Relaxed surfaces of Cu3NbTe2Se2 (Cmm2)

Miller indices refer to the conventional cell with roughly a = 8.2 Å, b = 8.4 Å, c = 5.8 Å. A slab's termination, or an adsorbate's site, needn't be the most stable one. Unless it was free, the lattice is the bulk crystal's, which may come from another functional.

A (110) slab (12 Cu, 4 Nb, 8 Se and 8 Te atoms), relaxed in r2SCAN+rVV10:
32
Lattice="8.1423 0 0 0.0436 8.1421 0 0 0 26.323" pbc="T T F"
Cu 6.105 1.89 7.735
Te 2.071 0.065 8.664
Te 6.168 4.159 8.705
Se 2.09 4.032 8.907
Se 6.18 8.074 8.965
Nb 2.099 6.068 10.199
Cu 0.079 0.036 10.285
Cu 0.117 3.979 10.287
Cu 4.086 4.041 10.27
Cu 4.117 8.12 10.289
Nb 6.157 2.001 10.351
Se 4.104 6.083 11.633
Se 0.027 2.014 11.723
Te 8.093 6.09 11.787
Te 4.006 2.028 11.869
Cu 2.171 6.085 13.108
Cu 6.227 2.021 13.215
Te 2.131 0.164 14.454
Te 6.234 4.24 14.536
Se 2.167 4.143 14.6
Se 6.219 0.088 14.69
Cu 4.181 0.085 16.034
Cu 0.202 4.063 16.036
Cu 4.144 4.08 16.038
Nb 2.191 6.154 15.972
Cu 0.118 0.095 16.053
Nb 6.244 2.092 16.124
Se 0.138 2.09 17.416
Se 4.26 6.164 17.358
Te 0.032 6.156 17.618
Te 4.105 2.088 17.659
Cu 2.302 6.206 18.588

A (110) slab with C added as an adsorbate (1 C, 12 Cu, 4 Nb, 8 Se and 8 Te atoms), relaxed in r2SCAN+rVV10 with the first 21 atoms held:
33
Lattice="8.1423 0 0 0.0436 8.1421 0 0 0 26.323" pbc="T T F"
Cu 6.105 1.89 6.485
Te 2.071 0.065 7.414
Te 6.168 4.159 7.455
Se 2.09 4.032 7.657
Se 6.18 8.074 7.715
Nb 2.099 6.068 8.949
Cu 0.079 0.036 9.035
Cu 0.117 3.979 9.037
Cu 4.086 4.041 9.02
Cu 4.117 8.12 9.039
Nb 6.157 2.001 9.101
Se 4.104 6.083 10.383
Se 0.027 2.014 10.473
Te 8.093 6.09 10.537
Te 4.006 2.028 10.619
Cu 2.171 6.085 11.858
Cu 6.227 2.021 11.965
Te 2.131 0.164 13.204
Te 6.234 4.24 13.286
Se 6.219 0.088 13.44
Se 2.167 4.143 13.35
Nb 2.252 6.16 14.725
Nb 6.133 2.09 14.846
Cu 4.093 3.945 14.845
Cu 0.2 4.059 14.819
Cu 0.117 0.076 14.856
Cu 4.104 0.271 14.905
C 4.317 2.111 15.722
Se 4.333 6.158 16.021
Se 8.119 2.074 16.236
Te 0.276 6.062 16.481
Cu 2.588 4.742 16.98
Te 3.161 2.35 17.376

A (110) slab with C added as an adsorbate (1 C, 12 Cu, 4 Nb, 8 Se and 8 Te atoms, net moment 1 μB), relaxed in r2SCAN+rVV10 with the first 21 atoms held:
33
Lattice="8.1423 0 0 0.0436 8.1421 0 0 0 26.323" pbc="T T F"
Cu 6.105 1.89 6.485
Te 2.071 0.065 7.414
Te 6.168 4.159 7.455
Se 2.09 4.032 7.657
Se 6.18 8.074 7.715
Nb 2.099 6.068 8.949
Cu 0.079 0.036 9.035
Cu 0.117 3.979 9.037
Cu 4.086 4.041 9.02
Cu 4.117 8.12 9.039
Nb 6.157 2.001 9.101
Se 4.104 6.083 10.383
Se 0.027 2.014 10.473
Te 8.093 6.09 10.537
Te 4.006 2.028 10.619
Cu 2.171 6.085 11.858
Cu 6.227 2.021 11.965
Te 2.131 0.164 13.204
Te 6.234 4.24 13.286
Se 6.219 0.088 13.44
Se 2.167 4.143 13.35
Nb 2.159 6.154 14.723
Cu 4.183 0.08 14.793
Cu 0.246 3.947 14.843
Cu 4.147 4.089 14.8
Cu 0.174 0.206 14.874
Nb 6.334 2.091 14.859
C 8.142 2.088 15.709
Se 4.201 6.161 16.142
Te 8.12 6.157 16.327
Te 4.193 2.089 16.433
Se 1.043 2.133 17.16
Cu 2.223 6.154 17.347

A (110) slab (12 Cu, 4 Nb, 8 Se and 8 Te atoms), relaxed in r2SCAN+rVV10 with the first 21 atoms held:
32
Lattice="8.1423 0 0 0.0436 8.1421 0 0 0 26.323" pbc="T T F"
Cu 6.105 1.89 6.485
Te 2.071 0.065 7.414
Te 6.168 4.159 7.455
Se 2.09 4.032 7.657
Se 6.18 8.074 7.715
Nb 2.099 6.068 8.949
Cu 0.079 0.036 9.035
Cu 0.117 3.979 9.037
Cu 4.086 4.041 9.02
Cu 4.117 8.12 9.039
Nb 6.157 2.001 9.101
Se 4.104 6.083 10.383
Se 0.027 2.014 10.473
Te 8.093 6.09 10.537
Te 4.006 2.028 10.619
Cu 2.171 6.085 11.858
Cu 6.227 2.021 11.965
Te 2.131 0.164 13.204
Te 6.234 4.24 13.286
Se 6.219 0.088 13.44
Se 2.167 4.143 13.35
Cu 0.101 0.037 14.814
Cu 4.194 0.087 14.833
Nb 6.282 2.093 14.841
Cu 0.183 4.121 14.809
Nb 2.203 6.155 14.811
Cu 2.275 2.211 14.923
Cu 4.185 4.109 14.852
Se 4.195 6.179 16.138
Se 0.169 2.085 16.189
Te 0.124 6.157 16.403
Te 4.243 2.096 16.55

A (110) slab (12 Cu, 4 Nb, 8 Se and 8 Te atoms), relaxed in HSE06+D4 with the first 21 atoms held:
32
Lattice="8.1423 0 0 0.0436 8.1421 0 0 0 26.323" pbc="T T F"
Cu 6.105 1.89 6.485
Te 2.071 0.065 7.414
Te 6.168 4.159 7.455
Se 2.09 4.032 7.657
Se 6.18 8.074 7.715
Nb 2.099 6.068 8.949
Cu 0.079 0.036 9.035
Cu 0.117 3.979 9.037
Cu 4.086 4.041 9.02
Cu 4.117 8.12 9.039
Nb 6.157 2.001 9.101
Se 4.104 6.083 10.383
Se 0.027 2.014 10.473
Te 8.093 6.09 10.537
Te 4.006 2.028 10.619
Cu 2.171 6.085 11.858
Cu 6.227 2.021 11.965
Te 2.131 0.164 13.204
Te 6.234 4.24 13.286
Se 6.219 0.088 13.44
Se 2.167 4.143 13.35
Cu 0.098 0.04 14.802
Cu 4.198 0.075 14.817
Nb 6.279 2.092 14.819
Cu 0.18 4.12 14.796
Cu 4.185 4.118 14.833
Nb 2.204 6.155 14.796
Cu 2.248 2.19 14.929
Se 4.158 6.176 16.139
Se 0.119 2.088 16.193
Te 0.161 6.158 16.393
Te 4.269 2.098 16.527

A (110) slab with C added as an adsorbate (1 C, 12 Cu, 4 Nb, 8 Se and 8 Te atoms), relaxed in HSE06+D4 with the first 21 atoms held:
33
Lattice="8.1423 0 0 0.0436 8.1421 0 0 0 26.323" pbc="T T F"
Cu 6.105 1.89 6.485
Te 2.071 0.065 7.414
Te 6.168 4.159 7.455
Se 2.09 4.032 7.657
Se 6.18 8.074 7.715
Nb 2.099 6.068 8.949
Cu 0.079 0.036 9.035
Cu 0.117 3.979 9.037
Cu 4.086 4.041 9.02
Cu 4.117 8.12 9.039
Nb 6.157 2.001 9.101
Se 4.104 6.083 10.383
Se 0.027 2.014 10.473
Te 8.093 6.09 10.537
Te 4.006 2.028 10.619
Cu 2.171 6.085 11.858
Cu 6.227 2.021 11.965
Te 2.131 0.164 13.204
Te 6.234 4.24 13.286
Se 6.219 0.088 13.44
Se 2.167 4.143 13.35
Nb 2.243 6.16 14.71
Cu 0.113 0.085 14.844
Nb 6.129 2.093 14.827
Cu 4.11 3.969 14.801
Cu 0.198 4.053 14.804
Cu 4.132 0.224 14.866
C 4.333 2.107 15.725
Se 4.301 6.135 16.004
Se 8.07 2.08 16.251
Te 0.263 6.081 16.443
Cu 2.526 4.728 17.003
Te 3.076 2.284 17.262
